Relaxed structures from a DFT study of SiI2OCH3 adsorbed on Si-terminated NbSi2(10-12)

They can include metastable forms and reference structures, such as a clean host or a free molecule. Learned potentials proposed many of the starting structures, and made any amorphous part.

A slab (CH3I2Nb27OSi61), relaxed in rev-vdW-DF2 with the first 45 atoms held:
95
Lattice="14.3393 0 0 -4.658 10.7008 0 0 0 25" pbc="T T F"
Si 10.837 1.617 6
Si 6.56 2.243 6.037
Si -0.275 5.184 6
Si 9.787 5.81 6.037
Si 2.952 8.751 6
Si -1.325 9.377 6.037
Si 13.782 0.504 6.487
Si 2.67 4.071 6.487
Si 5.897 7.638 6.487
Nb 8.364 0.541 6.881
Si 4.105 1.081 6.863
Nb 11.592 4.108 6.881
Si 7.332 4.648 6.863
Nb 0.479 7.674 6.881
Si 10.559 8.215 6.863
Nb 0.284 2.986 7.313
Nb 3.511 6.553 7.313
Nb 6.738 10.12 7.313
Nb 1.702 0.082 7.744
Nb 4.929 3.648 7.744
Nb 8.156 7.215 7.744
Si 9.119 3.031 7.763
Si -1.993 6.598 7.763
Si 1.234 10.165 7.763
Si 12.238 1.901 8.138
Si 1.126 5.468 8.138
Si 4.353 9.035 8.138
Si 6.803 2.023 8.588
Si 2.526 2.649 8.626
Si 10.03 5.59 8.588
Si 5.753 6.216 8.626
Si -1.082 9.157 8.588
Si 8.981 9.783 8.626
Si 9.748 0.911 9.076
Si -1.364 4.478 9.076
Si 1.863 8.045 9.076
Nb 4.331 0.947 9.47
Si 0.071 1.487 9.451
Nb 7.558 4.514 9.47
Si 3.298 5.054 9.451
Nb 10.785 8.081 9.47
Si 6.525 8.621 9.451
Nb 10.589 3.393 9.901
Nb -0.523 6.96 9.901
Nb 2.704 10.526 9.901
Nb 12.004 0.501 10.312
Si 5.076 3.419 10.314
Nb 0.89 4.061 10.314
Si 8.318 7.005 10.327
Nb 4.115 7.633 10.31
Si -2.796 10.565 10.323
Si 8.222 2.298 10.706
Si 11.452 5.859 10.748
Si 0.335 9.439 10.709
Si 12.828 3.082 11.187
Si 5.915 5.995 11.213
Si 1.726 6.635 11.18
Si 9.169 9.558 11.223
Si 4.943 10.201 11.175
Si 2.73 2.436 11.265
Si 5.7 1.321 11.712
Si 8.972 4.881 11.7
Si -2.152 8.466 11.682
Nb 0.305 1.388 12.036
Nb 3.542 4.949 12.043
Nb 6.757 8.529 12.019
Si 10.482 1.875 12.213
Si -0.637 5.454 12.22
Si 2.579 9.025 12.214
Nb 3.36 0.208 12.416
Nb 6.581 3.773 12.377
Nb 9.831 7.356 12.442
Nb 7.956 0.866 12.86
Si 4.407 7.356 12.949
Nb 0.09 8.026 12.873
Si 12.285 0.178 12.962
Si 1.163 3.797 12.951
Nb 11.196 4.449 12.952
Si 4.218 2.639 13.218
Si 7.442 6.234 13.174
Si -3.687 9.808 13.155
Si 8.871 3.212 13.516
Si 12.816 2.553 13.559
Si 1.702 6.168 13.578
Si -2.14 6.892 13.574
Si 4.937 9.745 13.572
Si 1.031 10.427 13.606
Si 9.371 7.063 14.94
O 7.722 6.352 15.04
H 5.911 5.756 15.84
I 10.721 4.999 15.953
C 6.975 5.715 16.111
H 7.306 4.673 16.213
I 9.291 8.677 16.858
H 7.162 6.282 17.031

A slab (CH3I2Nb27OSi61), relaxed in rev-vdW-DF2 with the first 45 atoms held:
95
Lattice="14.3393 0 0 -4.658 10.7008 0 0 0 25" pbc="T T F"
Si 10.837 1.617 6
Si 6.56 2.243 6.037
Si -0.275 5.184 6
Si 9.787 5.81 6.037
Si 2.952 8.751 6
Si -1.325 9.377 6.037
Si 13.782 0.504 6.487
Si 2.67 4.071 6.487
Si 5.897 7.638 6.487
Nb 8.364 0.541 6.881
Si 4.105 1.081 6.863
Nb 11.592 4.108 6.881
Si 7.332 4.648 6.863
Nb 0.479 7.674 6.881
Si 10.559 8.215 6.863
Nb 0.284 2.986 7.313
Nb 3.511 6.553 7.313
Nb 6.738 10.12 7.313
Nb 1.702 0.082 7.744
Nb 4.929 3.648 7.744
Nb 8.156 7.215 7.744
Si 9.119 3.031 7.763
Si -1.993 6.598 7.763
Si 1.234 10.165 7.763
Si 12.238 1.901 8.138
Si 1.126 5.468 8.138
Si 4.353 9.035 8.138
Si 6.803 2.023 8.588
Si 2.526 2.649 8.626
Si 10.03 5.59 8.588
Si 5.753 6.216 8.626
Si -1.082 9.157 8.588
Si 8.981 9.783 8.626
Si 9.748 0.911 9.076
Si -1.364 4.478 9.076
Si 1.863 8.045 9.076
Nb 4.331 0.947 9.47
Si 0.071 1.487 9.451
Nb 7.558 4.514 9.47
Si 3.298 5.054 9.451
Nb 10.785 8.081 9.47
Si 6.525 8.621 9.451
Nb 10.589 3.393 9.901
Nb -0.523 6.96 9.901
Nb 2.704 10.526 9.901
Nb 11.997 0.496 10.303
Si 5.085 3.418 10.322
Nb 0.897 4.053 10.314
Si 8.306 6.987 10.323
Nb 4.122 7.623 10.306
Si -2.779 10.562 10.345
Si 8.213 2.304 10.71
Si 11.452 5.87 10.712
Si 0.323 9.46 10.717
Si 1.735 6.616 11.143
Si 12.829 3.064 11.185
Si 9.154 9.543 11.186
Si 4.952 10.2 11.176
Si 2.718 2.409 11.256
Si 5.956 5.996 11.26
Si 5.701 1.313 11.719
Si 8.931 4.889 11.704
Si -2.182 8.482 11.745
Nb 0.285 1.375 12.023
Nb 3.542 4.94 12.034
Nb 6.76 8.511 12.036
Si 10.451 1.887 12.21
Si -0.659 5.441 12.215
Si 2.597 9.015 12.187
Nb 6.582 3.766 12.409
Nb 9.801 7.338 12.414
Nb 3.335 0.206 12.507
Nb 11.181 4.424 12.844
Nb 0.116 8.001 12.841
Si 12.275 0.196 12.939
Nb 7.964 0.877 12.865
Si 4.386 7.358 12.942
Si 1.132 3.748 12.966
Si 4.215 2.674 13.182
Si 7.443 6.198 13.211
Si -3.836 9.789 13.181
Si 1.693 6.108 13.518
Si 12.752 2.548 13.582
Si 8.915 3.301 13.605
Si -2.24 6.779 13.597
Si 4.931 9.736 13.572
Si 1.104 10.381 13.594
Si -0.589 8.295 15.259
O -2.001 7.206 15.421
I -1.819 10.598 15.62
H 10.713 6.181 16.181
C -2.982 7.018 16.482
H 10.769 7.939 16.589
H -2.438 6.784 17.405
I 0.588 7.935 17.434

A slab (CH3I2Nb27OSi61), relaxed in rev-vdW-DF2 with the first 45 atoms held:
95
Lattice="14.3393 0 0 -4.658 10.7008 0 0 0 25" pbc="T T F"
Si 10.837 1.617 6
Si 6.56 2.243 6.037
Si -0.275 5.184 6
Si 9.787 5.81 6.037
Si 2.952 8.751 6
Si -1.325 9.377 6.037
Si 13.782 0.504 6.487
Si 2.67 4.071 6.487
Si 5.897 7.638 6.487
Nb 8.364 0.541 6.881
Si 4.105 1.081 6.863
Nb 11.592 4.108 6.881
Si 7.332 4.648 6.863
Nb 0.479 7.674 6.881
Si 10.559 8.215 6.863
Nb 0.284 2.986 7.313
Nb 3.511 6.553 7.313
Nb 6.738 10.12 7.313
Nb 1.702 0.082 7.744
Nb 4.929 3.648 7.744
Nb 8.156 7.215 7.744
Si 9.119 3.031 7.763
Si -1.993 6.598 7.763
Si 1.234 10.165 7.763
Si 12.238 1.901 8.138
Si 1.126 5.468 8.138
Si 4.353 9.035 8.138
Si 6.803 2.023 8.588
Si 2.526 2.649 8.626
Si 10.03 5.59 8.588
Si 5.753 6.216 8.626
Si -1.082 9.157 8.588
Si 8.981 9.783 8.626
Si 9.748 0.911 9.076
Si -1.364 4.478 9.076
Si 1.863 8.045 9.076
Nb 4.331 0.947 9.47
Si 0.071 1.487 9.451
Nb 7.558 4.514 9.47
Si 3.298 5.054 9.451
Nb 10.785 8.081 9.47
Si 6.525 8.621 9.451
Nb 10.589 3.393 9.901
Nb -0.523 6.96 9.901
Nb 2.704 10.526 9.901
Nb 12.012 0.489 10.309
Si 5.103 3.434 10.338
Nb 0.884 4.067 10.303
Si 8.308 7.002 10.313
Nb 4.125 7.623 10.322
Si -2.805 10.552 10.314
Si 8.21 2.302 10.707
Si 11.443 5.885 10.719
Si 0.327 9.436 10.709
Si 12.843 3.058 11.146
Si 2.703 2.414 11.172
Si 5.966 5.979 11.229
Si 1.723 6.637 11.183
Si 4.97 10.18 11.154
Si 9.184 9.568 11.26
Si 5.695 1.34 11.706
Si 8.934 4.937 11.705
Si -2.18 8.469 11.707
Nb 0.315 1.374 12.031
Nb 3.518 4.947 12.035
Nb 6.772 8.505 12.036
Si 10.515 1.861 12.184
Si -0.654 5.457 12.192
Si 2.571 9.002 12.206
Nb 3.342 0.216 12.405
Nb 9.807 7.346 12.401
Nb 6.539 3.775 12.505
Nb 7.971 0.842 12.86
Si 1.169 3.774 12.935
Nb 11.21 4.446 12.879
Nb 0.072 8.003 12.865
Si 12.295 0.219 12.96
Si 4.414 7.29 12.974
Si 4.028 2.66 13.154
Si 7.35 6.241 13.226
Si -3.682 9.764 13.22
Si 8.901 3.174 13.427
Si 12.911 2.644 13.529
Si 4.859 9.614 13.538
Si 1.644 6.127 13.581
Si -2.192 6.877 13.587
Si 0.959 10.391 13.554
O 6.236 3.129 14.923
Si 7.022 1.632 14.994
H 4.669 4.292 15.605
I 9.895 4.25 15.562
C 5.679 4.003 15.927
H 6.317 4.897 15.986
H 5.642 3.484 16.893
I 6.892 0.87 17.349

A slab (CH3I2Nb27OSi61), relaxed in rev-vdW-DF2 with the first 45 atoms held:
95
Lattice="14.3393 0 0 -4.658 10.7008 0 0 0 25" pbc="T T F"
Si 10.837 1.617 6
Si 6.56 2.243 6.037
Si -0.275 5.184 6
Si 9.787 5.81 6.037
Si 2.952 8.751 6
Si -1.325 9.377 6.037
Si 13.782 0.504 6.487
Si 2.67 4.071 6.487
Si 5.897 7.638 6.487
Nb 8.364 0.541 6.881
Si 4.105 1.081 6.863
Nb 11.592 4.108 6.881
Si 7.332 4.648 6.863
Nb 0.479 7.674 6.881
Si 10.559 8.215 6.863
Nb 0.284 2.986 7.313
Nb 3.511 6.553 7.313
Nb 6.738 10.12 7.313
Nb 1.702 0.082 7.744
Nb 4.929 3.648 7.744
Nb 8.156 7.215 7.744
Si 9.119 3.031 7.763
Si -1.993 6.598 7.763
Si 1.234 10.165 7.763
Si 12.238 1.901 8.138
Si 1.126 5.468 8.138
Si 4.353 9.035 8.138
Si 6.803 2.023 8.588
Si 2.526 2.649 8.626
Si 10.03 5.59 8.588
Si 5.753 6.216 8.626
Si -1.082 9.157 8.588
Si 8.981 9.783 8.626
Si 9.748 0.911 9.076
Si -1.364 4.478 9.076
Si 1.863 8.045 9.076
Nb 4.331 0.947 9.47
Si 0.071 1.487 9.451
Nb 7.558 4.514 9.47
Si 3.298 5.054 9.451
Nb 10.785 8.081 9.47
Si 6.525 8.621 9.451
Nb 10.589 3.393 9.901
Nb -0.523 6.96 9.901
Nb 2.704 10.526 9.901
Nb 12.008 0.493 10.311
Si 5.08 3.426 10.32
Nb 0.892 4.059 10.308
Si 8.317 6.995 10.323
Nb 4.123 7.638 10.318
Si -2.803 10.557 10.326
Si 8.224 2.317 10.704
Si 11.447 5.869 10.713
Si 0.331 9.438 10.714
Si 4.976 10.231 11.133
Si 12.834 3.068 11.18
Si 5.955 5.999 11.25
Si 1.722 6.63 11.184
Si 2.725 2.428 11.253
Si 9.182 9.567 11.261
Si 5.712 1.335 11.708
Si 8.941 4.903 11.69
Si -2.176 8.46 11.713
Nb 0.305 1.379 12.043
Nb 3.532 4.935 12.037
Nb 6.76 8.514 12.037
Si 10.466 1.898 12.228
Si -0.654 5.468 12.215
Si 2.568 9.005 12.221
Nb 3.36 0.207 12.414
Nb 6.585 3.78 12.396
Nb 9.813 7.34 12.41
Nb 7.986 0.885 12.878
Si 1.155 3.779 12.943
Nb 11.189 4.458 12.87
Si 4.377 7.294 12.932
Nb 0.083 8.013 12.871
Si 12.253 0.229 12.951
Si 4.196 2.626 13.213
Si 7.442 6.194 13.206
Si -3.683 9.767 13.215
Si 4.881 9.59 13.524
Si 12.819 2.615 13.577
Si 8.908 3.307 13.593
Si 1.673 6.14 13.581
Si -2.197 6.867 13.61
Si 1.027 10.423 13.576
O 4.84 9.674 15.331
Si 8.576 0.56 15.392
H 5.707 7.888 15.908
C 5.552 8.89 16.33
H 6.511 9.377 16.546
I 10.306 1.899 16.664
H 4.921 8.842 17.226
I 2.24 10.687 17.179

A slab (CH3I2Nb27OSi61), relaxed in rev-vdW-DF2 with the first 45 atoms held:
95
Lattice="14.3393 0 0 -4.658 10.7008 0 0 0 25" pbc="T T F"
Si 10.837 1.617 6
Si 6.56 2.243 6.037
Si -0.275 5.184 6
Si 9.787 5.81 6.037
Si 2.952 8.751 6
Si -1.325 9.377 6.037
Si 13.782 0.504 6.487
Si 2.67 4.071 6.487
Si 5.897 7.638 6.487
Nb 8.364 0.541 6.881
Si 4.105 1.081 6.863
Nb 11.592 4.108 6.881
Si 7.332 4.648 6.863
Nb 0.479 7.674 6.881
Si 10.559 8.215 6.863
Nb 0.284 2.986 7.313
Nb 3.511 6.553 7.313
Nb 6.738 10.12 7.313
Nb 1.702 0.082 7.744
Nb 4.929 3.648 7.744
Nb 8.156 7.215 7.744
Si 9.119 3.031 7.763
Si -1.993 6.598 7.763
Si 1.234 10.165 7.763
Si 12.238 1.901 8.138
Si 1.126 5.468 8.138
Si 4.353 9.035 8.138
Si 6.803 2.023 8.588
Si 2.526 2.649 8.626
Si 10.03 5.59 8.588
Si 5.753 6.216 8.626
Si -1.082 9.157 8.588
Si 8.981 9.783 8.626
Si 9.748 0.911 9.076
Si -1.364 4.478 9.076
Si 1.863 8.045 9.076
Nb 4.331 0.947 9.47
Si 0.071 1.487 9.451
Nb 7.558 4.514 9.47
Si 3.298 5.054 9.451
Nb 10.785 8.081 9.47
Si 6.525 8.621 9.451
Nb 10.589 3.393 9.901
Nb -0.523 6.96 9.901
Nb 2.704 10.526 9.901
Nb 12.009 0.501 10.32
Si 5.082 3.425 10.312
Nb 0.89 4.057 10.299
Si 8.321 6.998 10.346
Nb 4.12 7.629 10.31
Si -2.78 10.567 10.327
Si 8.225 2.291 10.696
Si 11.454 5.862 10.7
Si 0.339 9.434 10.703
Si 12.821 3.068 11.168
Si 1.724 6.631 11.181
Si 4.955 10.22 11.186
Si 2.732 2.43 11.256
Si 5.909 6.004 11.294
Si 9.127 9.537 11.251
Si 8.993 4.838 11.648
Si 5.713 1.322 11.702
Si -2.135 8.404 11.716
Nb 0.297 1.417 12.016
Nb 3.531 4.931 12.039
Nb 6.747 8.527 12.12
Si 10.444 1.895 12.245
Si -0.617 5.436 12.18
Si 2.544 9.051 12.172
Nb 3.396 0.2 12.402
Nb 6.595 3.75 12.376
Nb 9.837 7.313 12.432
Si 12.263 0.322 12.941
Nb 7.958 0.891 12.853
Si 1.163 3.784 12.945
Nb 11.195 4.455 12.862
Si 4.255 7.346 12.946
Nb 0.1 8.016 12.869
Si -3.588 9.894 13.015
Si 4.223 2.631 13.207
Si 7.493 6.137 13.185
Si 12.876 2.679 13.588
Si 8.901 3.329 13.61
Si 1.678 6.133 13.581
Si -2.102 6.768 13.59
Si 4.773 9.662 13.585
Si 1.048 10.432 13.613
Si 7.184 8.376 14.601
O 7.051 6.624 14.976
I 9.81 8.457 15.28
H 6.727 4.897 16.059
H 8.379 5.599 16.229
C 7.305 5.824 16.162
I 6.194 9.377 16.7
H 6.966 6.401 17.031
